Relaxed structures: In0.0625Ga0.9375As/In0.25Ga0.75As on In0.0625Ga0.9375As(001)

Each layer is strained to the substrate's lattice, and an alloy is one quasirandom cell.

Bulk In0.25Ga0.75As, strained in its (001) plane (16 As, 12 Ga and 4 In atoms), relaxed in r2SCAN+rVV10:
32
Lattice="8.0299 0 0 0 8.0299 0 0 0 11.6766" pbc="T T T"
Ga 4.066 4.031 0.702
Ga 7.973 4.036 0.694
Ga 4.079 8.011 0.709
In 7.975 8.007 0.706
As 2 4.017 2.005
As 2.106 8.029 2.096
As 6.02 4.032 2.217
As 5.935 8.021 2.306
In 2.019 2.032 3.668
Ga 6.005 2.027 3.687
In 2.02 5.999 3.671
Ga 6.006 6.008 3.684
As 4.1 2.019 5.215
As 7.941 2.009 5.193
As 4.115 6.01 5.195
As 7.928 6.021 5.172
Ga 4.061 4.028 6.595
Ga 7.977 4.028 6.594
Ga 4.063 8.016 6.598
Ga 7.979 8.017 6.595
As 2.016 4.1 7.922
As 2.007 7.942 7.945
As 6.021 0.002 8.076
As 6.005 4.014 8.054
Ga 2.029 6.005 9.449
In 2.03 2.019 9.466
Ga 6.005 2.022 9.471
Ga 6.01 6.009 9.463
As 8.023 5.934 10.831
As 7.926 2.098 10.922
As 4.035 6.022 10.918
As 4.124 2.003 11.008

A superlattice of the two layers (48 As, 39 Ga and 9 In atoms), relaxed in r2SCAN:
96
Lattice="8.0299 0 0 0 8.0299 0 0 0 34.5543" pbc="T T T"
In 8.002 0.005 0.719
Ga 7.986 4.012 0.74
Ga 4.059 0.004 0.757
Ga 4.047 4.012 0.8
As 1.989 4.011 2.141
As 2.094 0.004 2.2
As 6.032 4.013 2.219
As 5.947 0.002 2.276
Ga 2.016 2.019 3.583
Ga 6.013 2.019 3.634
Ga 2.016 6.011 3.577
Ga 6.013 6.011 3.631
As 0.011 2.005 5.002
As 4.002 2.019 5.016
As 0.012 6.024 4.998
As 4.001 6.01 5.013
Ga 4.008 -0.001 6.408
Ga 0.005 4.015 6.407
Ga 4.009 4.015 6.407
Ga 0.005 8.029 6.408
As 2.005 -0.001 7.821
As 6.023 -0.001 7.813
As 2.02 4.015 7.805
As 6.01 4.015 7.798
Ga 2.02 2.017 9.211
Ga 6.01 2.016 9.212
Ga 2.021 6.012 9.212
Ga 6.01 6.013 9.212
As 4.012 1.994 10.641
As 0.004 2.089 10.577
As 0.004 5.94 10.576
As 4.012 6.035 10.641
Ga 4.01 4.015 12.024
Ga 4.011 -0.001 12.083
Ga 0.008 4.015 12.06
In 0.012 8.029 12.093
As 6.001 4.015 13.432
As 2.035 4.016 13.467
As 2.109 8.028 13.607
As 5.928 8.029 13.571
Ga 2.055 2.05 14.939
Ga 5.986 2.051 14.89
Ga 2.055 5.979 14.945
Ga 5.986 5.979 14.892
As 8.01 2.101 16.241
As 8.008 5.929 16.248
As 4.049 2.034 16.378
As 4.051 5.996 16.384
Ga 7.982 4.011 17.745
Ga 4.068 0.003 17.768
In 7.985 0.003 17.75
Ga 4.057 4.012 17.81
As 1.988 4.013 19.086
As 2.103 0.001 19.158
As 5.94 0.011 19.344
As 6.034 4.006 19.274
In 2.015 2.027 20.732
In 2.015 6.002 20.728
Ga 6.01 6.01 20.709
Ga 6.009 2.023 20.751
As 7.94 2.006 22.249
As 4.122 6.01 22.229
As 7.92 6.023 22.212
As 4.101 2.019 22.266
Ga 4.062 4.031 23.636
Ga 7.976 4.032 23.634
Ga 4.064 8.012 23.635
Ga 7.978 8.013 23.633
As 2.015 4.102 24.96
As 2.005 7.941 24.973
As 6.023 0.001 25.105
As 6.008 4.015 25.092
In 2.024 2.014 26.496
Ga 6.01 2.017 26.496
Ga 2.024 6.012 26.476
Ga 6.013 6.015 26.49
As 8.021 5.944 27.861
As 4.033 6.033 27.927
As 4.126 1.99 28.02
As 7.922 2.091 27.957
Ga 4.061 4.034 29.352
Ga 7.965 4.042 29.387
Ga 4.078 8.006 29.412
In 7.97 8.006 29.429
As 2.016 4.02 30.657
As 2.112 8.028 30.805
As 5.985 4.042 30.877
As 5.922 8.013 31.024
In 2.048 2.06 32.337
In 2.05 5.972 32.345
Ga 5.97 2.056 32.352
Ga 5.969 5.98 32.387
As 7.933 2.111 33.78
As 7.94 5.921 33.796
As 4.101 2.033 33.925
As 4.095 5.999 33.942
